Relaxed surfaces of Pd4Cu5Al (P-1)

Miller indices refer to the conventional cell with roughly a = 4.4 Å, b = 5.3 Å, c = 6.2 Å, alpha = 75.8°, beta = 73.8°, gamma = 80.5°. A slab's termination, or an adsorbate's site, needn't be the most stable one. Unless it was free, the lattice is the bulk crystal's, which may come from another functional.

A (122) slab (4 Al, 20 Cu and 16 Pd atoms), relaxed in RPBE:
40
Lattice="7.1902 0 0 -3.3065 8.7851 0 0 0 20.9802" pbc="T T F"
Cu 5.275 0.155 7.192
Cu 0.388 2.045 7.229
Pd 5.004 2.784 7.233
Cu 2.485 3.671 7.215
Pd -0.034 4.7 7.213
Al 4.775 5.536 7.229
Pd 2.368 6.295 7.229
Cu -0.151 7.322 7.246
Pd -2.626 8.129 7.168
Cu 2.826 1.081 7.257
Pd 4.01 4.337 9.343
Pd 6.679 0.82 9.365
Al 4.28 1.636 9.377
Pd 1.859 2.429 9.419
Cu -0.681 3.436 9.419
Cu 1.454 5.069 9.373
Cu -0.972 6.02 9.411
Cu 3.787 6.973 9.401
Pd 1.224 7.702 9.45
Cu -1.278 8.588 9.364
Pd 3.523 0.455 11.531
Cu 0.96 1.183 11.579
Cu 5.718 2.137 11.57
Cu 3.292 3.088 11.607
Pd 0.737 3.819 11.637
Cu -1.763 4.72 11.561
Pd 2.888 5.728 11.561
Al 0.467 6.52 11.603
Pd -1.932 7.336 11.615
Cu 2.718 8.353 11.616
Cu 4.898 0.834 13.734
Pd -0.257 5.372 13.747
Cu 1.921 7.075 13.723
Pd 0.183 0.027 13.812
Pd 2.379 1.861 13.751
Al -0.028 2.62 13.751
Pd 4.781 3.456 13.767
Cu 2.262 4.486 13.765
Cu 4.359 6.112 13.752
Cu -0.529 8.001 13.788

A (122) slab with CO added as an adsorbate (4 Al, 1 C, 20 Cu, 1 O and 16 Pd atoms), relaxed in RPBE with the first 20 atoms held:
42
Lattice="7.1902 0 0 -3.3065 8.7851 0 0 0 20.9802" pbc="T T F"
Cu 5.275 0.155 5.942
Pd -2.626 8.129 5.918
Cu 2.826 1.081 6.007
Cu 0.388 2.045 5.979
Pd 5.004 2.784 5.983
Cu 2.485 3.671 5.965
Pd -0.034 4.7 5.963
Al 4.775 5.536 5.979
Pd 2.368 6.295 5.979
Cu -0.151 7.322 5.996
Pd 6.679 0.82 8.115
Al 4.28 1.636 8.127
Pd 4.01 4.337 8.093
Cu 1.454 5.069 8.123
Cu -1.278 8.588 8.114
Pd 1.859 2.429 8.169
Cu -0.681 3.436 8.169
Cu -0.972 6.02 8.161
Cu 3.787 6.973 8.151
Pd 1.224 7.702 8.2
Pd 3.493 0.473 10.289
Cu 0.946 1.221 10.336
Cu 5.695 2.161 10.317
Cu 3.264 3.092 10.341
Cu 5.39 4.734 10.313
Pd 2.865 5.736 10.329
Pd 0.712 3.85 10.386
Al 0.446 6.545 10.35
Pd -1.959 7.356 10.359
Cu 2.692 8.37 10.366
Cu 4.894 0.859 12.468
Al -0.085 2.655 12.492
Pd -0.312 5.39 12.484
Cu 4.333 6.195 12.521
Cu 1.879 7.105 12.467
Cu -0.567 8.014 12.541
Pd 0.178 0.076 12.553
Pd 2.372 1.902 12.609
Pd 4.701 3.504 12.581
Cu 2.215 4.525 12.585
C 3.194 3.2 14.024
O 3.17 3.242 15.202

A (122) slab with CO added as an adsorbate (4 Al, 1 C, 20 Cu, 1 O and 16 Pd atoms), relaxed in RPBE with the first 20 atoms held:
42
Lattice="7.1902 0 0 -3.3065 8.7851 0 0 0 20.9802" pbc="T T F"
Cu 5.275 0.155 5.942
Pd -2.626 8.129 5.918
Cu 2.826 1.081 6.007
Cu 0.388 2.045 5.979
Pd 5.004 2.784 5.983
Cu 2.485 3.671 5.965
Pd -0.034 4.7 5.963
Al 4.775 5.536 5.979
Pd 2.368 6.295 5.979
Cu -0.151 7.322 5.996
Pd 6.679 0.82 8.115
Al 4.28 1.636 8.127
Pd 4.01 4.337 8.093
Cu 1.454 5.069 8.123
Cu -1.278 8.588 8.114
Pd 1.859 2.429 8.169
Cu -0.681 3.436 8.169
Cu -0.972 6.02 8.161
Cu 3.787 6.973 8.151
Pd 1.224 7.702 8.2
Pd 3.482 0.478 10.271
Cu 5.686 2.166 10.313
Cu 5.398 4.754 10.308
Pd 2.858 5.762 10.303
Cu 0.9 1.194 10.374
Cu 3.261 3.116 10.353
Pd 0.713 3.849 10.367
Al 0.43 6.555 10.355
Pd -1.981 7.373 10.375
Cu 2.705 8.393 10.396
Cu 4.86 0.863 12.465
Pd 2.347 1.895 12.492
Al -0.057 2.688 12.47
Pd 4.74 3.483 12.511
Cu 2.218 4.509 12.508
Pd -0.298 5.392 12.493
Cu 4.31 6.114 12.501
Cu 1.869 7.085 12.463
Cu -0.543 8.029 12.524
Pd 0.157 0.015 12.751
C -3.206 8.686 14.671
O -3.239 8.648 15.824
